Relaxed structures: P-3m1 Nd2O2Se(0001) on P21/m In6S7(101)

6 cells of Nd2O2Se(0001) on 1 of In6S7(101), with [11-20] along [010]; the film is strained by +1.7% and −2.6% in the plane and +0.6% along its normal. The learned potential PET-MAD placed the film on the substrate, for up to three pairs of terminations. DFT then relaxed up to 6 Å on each side of the interface, with the rest of the substrate held and the rest of the film rigid, and the same atoms of each slab alone.

The interface (48 In, 36 Nd, 36 O, 56 S and 18 Se atoms), relaxed in r2SCAN+rVV10:
194
Lattice="3.8858 0 0 0 21.0825 0 0 0 64" pbc="T T F"
S 1.073 14.095 6.795
S 2.38 20.191 7.003
In 3.014 12.636 7.375
S 2.938 7.623 7.753
In 0.434 19.171 8.069
In 2.946 10.03 8.205
In 0.888 1.82 8.407
S 3.172 16.926 8.681
S 0.986 4.717 9.218
In 1.081 15.174 9.211
In 0.994 7.288 9.467
S 1.003 9.969 9.843
S 3.007 13.546 9.882
S 0.883 19.563 10.539
S 2.901 1.765 10.795
In 2.922 4.443 10.937
In 2.839 18.006 11.132
S 2.929 7.061 11.345
S 1.167 16.048 11.706
In 2.941 10.323 12.133
In 2.914 14.188 12.396
In 0.971 1.657 12.512
S 0.971 4.184 12.726
S 0.971 12.516 12.961
S 2.914 18.686 13.664
In 0.971 20.322 13.845
In 2.914 7.137 13.932
S 0.971 8.772 14.112
S 2.914 14.942 14.815
S 2.914 2.192 15.05
In 2.914 4.719 15.264
In 0.971 13.271 15.38
In 0.971 17.07 15.756
S 2.914 11.405 16.064
S 0.971 20.421 16.459
In 0.971 9.482 16.607
In 0.971 1.963 16.819
S 0.971 4.576 16.961
S 2.914 7.938 17.262
S 0.971 14.028 17.807
S 2.914 17.39 18.108
In 2.914 20.003 18.251
In 2.914 12.484 18.462
S 2.914 1.545 18.61
S 0.971 10.561 19.006
In 2.914 4.896 19.314
In 2.914 8.696 19.69
In 0.971 17.248 19.806
S 0.971 19.775 20.02
S 0.971 7.025 20.254
S 2.914 13.194 20.957
In 0.971 14.83 21.138
In 2.914 1.645 21.225
S 0.971 3.28 21.405
S 2.914 9.45 22.109
S 2.914 17.782 22.343
In 2.914 20.31 22.557
In 0.971 7.779 22.673
In 0.971 11.579 23.049
S 2.914 5.914 23.357
S 0.971 14.93 23.752
In 0.971 3.991 23.901
In 0.971 17.554 24.112
S 0.971 20.167 24.254
S 2.914 2.447 24.556
S 0.971 8.537 25.1
S 2.914 11.899 25.402
In 2.914 14.511 25.544
In 2.914 6.993 25.755
S 2.914 17.136 25.904
S 0.971 5.069 26.299
In 2.914 20.487 26.607
In 2.914 3.204 26.983
In 0.971 11.756 27.099
S 0.971 14.283 27.313
S 0.971 1.533 27.547
S 2.914 7.703 28.251
In 0.971 9.338 28.431
In 2.914 17.236 28.518
S 0.971 18.871 28.699
S 2.914 3.958 29.402
S 2.914 12.291 29.637
In 2.914 14.818 29.85
In 0.971 2.287 29.966
In 0.965 6.13 30.25
S 2.764 0.393 30.587
S 0.931 9.419 31.08
In 1.116 19.558 31.188
In 0.948 12.017 31.434
S 0.991 14.674 31.621
S 3.095 17.967 31.775
S 0.885 2.946 32.407
S 2.852 6.528 32.591
In 2.83 1.353 33.022
In 2.848 9.16 32.962
S 2.865 11.743 33.201
S 0.764 20.66 33.604
In 2.908 14.507 33.94
In 0.923 6.362 34.219
In 3.786 18.347 34.172
S 0.862 8.798 34.729
S 1.865 17.473 35.342
S 2.675 2.263 35.441
In 0.685 3.891 35.391
O 0.426 3.965 37.496
O 2.327 7.24 37.493
O 0.297 10.813 37.516
O 2.211 14.236 37.476
O 2.155 0.039 37.619
O 0.149 17.683 37.714
Nd 0.365 8.518 37.941
Nd 0.233 1.211 38.086
Nd 2.237 11.953 38.093
Nd 0.253 15.404 38.114
Nd 2.112 18.828 38.155
Nd 2.352 5.069 38.28
Se 2.234 2.558 40.091
Se 2.261 9.574 40.104
Se 0.354 6.146 40.2
Se 0.29 13.098 40.154
Se 2.203 16.558 40.196
Se 0.245 20.126 40.184
Nd 2.229 0.215 42.188
Nd 0.296 3.731 42.19
Nd 2.249 7.276 42.207
Nd 0.298 10.774 42.171
Nd 2.236 14.283 42.191
Nd 0.288 17.785 42.188
O 0.295 1.425 42.8
O 2.238 4.939 42.8
O 0.295 8.453 42.8
O 2.238 11.966 42.8
O 0.295 15.48 42.8
O 2.238 18.994 42.8
O 2.235 0.199 44.566
O 0.292 3.713 44.566
O 2.235 7.227 44.566
O 0.292 10.741 44.566
O 2.235 14.254 44.566
O 0.292 17.768 44.566
Nd 0.294 1.401 45.177
Nd 2.237 4.915 45.177
Nd 0.294 8.428 45.177
Nd 2.237 11.942 45.177
Nd 0.294 15.456 45.177
Nd 2.237 18.969 45.177
Se 2.237 2.571 47.214
Se 0.294 6.084 47.214
Se 2.237 9.598 47.214
Se 0.294 13.112 47.214
Se 2.237 16.625 47.214
Se 0.294 20.139 47.214
Nd 2.238 0.225 49.253
Nd 0.295 3.739 49.253
Nd 2.238 7.253 49.253
Nd 0.295 10.766 49.253
Nd 2.238 14.28 49.253
Nd 0.295 17.794 49.253
O 0.295 1.425 49.865
O 2.238 4.939 49.865
O 0.295 8.453 49.865
O 2.238 11.966 49.865
O 0.295 15.48 49.865
O 2.238 18.994 49.865
O 2.235 0.199 51.631
O 0.292 3.713 51.631
O 2.235 7.227 51.631
O 0.292 10.741 51.631
O 2.235 14.254 51.631
O 0.292 17.768 51.631
Nd 0.294 1.401 52.242
Nd 2.237 4.915 52.242
Nd 0.294 8.428 52.242
Nd 2.237 11.942 52.242
Nd 0.294 15.456 52.242
Nd 2.237 18.969 52.242
Se 2.238 2.579 54.354
Se 0.295 6.093 54.354
Se 2.238 9.607 54.354
Se 0.295 13.12 54.354
Se 2.238 16.634 54.354
Se 0.295 20.148 54.354
Nd 2.238 0.246 56.465
Nd 0.295 3.76 56.465
Nd 2.238 7.274 56.465
Nd 0.295 10.788 56.465
Nd 2.238 14.301 56.465
Nd 0.295 17.815 56.465
O 0.298 1.434 57.05
O 2.24 4.948 57.05
O 0.298 8.462 57.05
O 2.24 11.976 57.05
O 0.298 15.489 57.05
O 2.24 19.003 57.05

The strained slab of P-3m1 Nd2O2Se(0001) alone (36 Nd, 36 O and 18 Se atoms), relaxed in r2SCAN+rVV10:
90
Lattice="3.8858 0 0 0 21.0825 0 0 0 33.6" pbc="T T F"
O 2.264 0.217 7.141
O 0.321 3.731 7.141
O 2.264 7.245 7.141
O 0.321 10.758 7.141
O 2.264 14.272 7.141
O 0.321 17.786 7.141
Nd 0.321 1.398 7.727
Nd 2.264 4.912 7.727
Nd 0.321 8.426 7.727
Nd 2.264 11.94 7.727
Nd 0.321 15.453 7.727
Nd 2.264 18.967 7.727
Se 2.264 2.581 9.765
Se 0.321 6.095 9.765
Se 2.264 9.608 9.765
Se 0.321 13.122 9.765
Se 2.264 16.636 9.765
Se 0.321 20.149 9.765
Nd 2.264 0.247 11.799
Nd 0.321 3.761 11.799
Nd 2.264 7.275 11.798
Nd 0.321 10.789 11.798
Nd 2.264 14.302 11.798
Nd 0.321 17.816 11.798
O 0.321 1.447 12.41
O 2.264 4.96 12.41
O 0.321 8.474 12.41
O 2.264 11.988 12.41
O 0.321 15.502 12.41
O 2.264 19.015 12.41
O 2.261 0.221 14.177
O 0.318 3.734 14.177
O 2.261 7.248 14.177
O 0.318 10.762 14.177
O 2.261 14.276 14.177
O 0.318 17.789 14.177
Nd 0.32 1.422 14.788
Nd 2.263 4.936 14.788
Nd 0.32 8.45 14.788
Nd 2.263 11.963 14.788
Nd 0.32 15.477 14.788
Nd 2.263 18.991 14.788
Se 2.263 2.592 16.825
Se 0.32 6.105 16.825
Se 2.263 9.619 16.825
Se 0.32 13.133 16.825
Se 2.263 16.647 16.825
Se 0.32 20.16 16.825
Nd 2.263 0.246 18.863
Nd 0.32 3.76 18.863
Nd 2.263 7.274 18.863
Nd 0.32 10.788 18.863
Nd 2.263 14.301 18.863
Nd 0.32 17.815 18.863
O 0.321 1.447 19.475
O 2.264 4.96 19.475
O 0.321 8.474 19.475
O 2.264 11.988 19.475
O 0.321 15.502 19.475
O 2.264 19.015 19.475
O 2.261 0.221 21.242
O 0.318 3.734 21.242
O 2.261 7.248 21.242
O 0.318 10.762 21.242
O 2.261 14.276 21.242
O 0.318 17.789 21.242
Nd 0.32 1.422 21.853
Nd 2.263 4.936 21.853
Nd 0.32 8.45 21.853
Nd 2.263 11.963 21.853
Nd 0.32 15.477 21.853
Nd 2.263 18.991 21.853
Se 2.264 2.6 23.964
Se 0.321 6.114 23.964
Se 2.264 9.628 23.964
Se 0.321 13.142 23.964
Se 2.264 16.655 23.964
Se 0.321 20.169 23.964
Nd 2.264 0.268 26.075
Nd 0.321 3.781 26.075
Nd 2.264 7.295 26.075
Nd 0.321 10.809 26.075
Nd 2.264 14.323 26.075
Nd 0.321 17.836 26.075
O 0.323 1.456 26.661
O 2.266 4.97 26.661
O 0.323 8.483 26.661
O 2.266 11.997 26.661
O 0.323 15.511 26.661
O 2.266 19.024 26.661
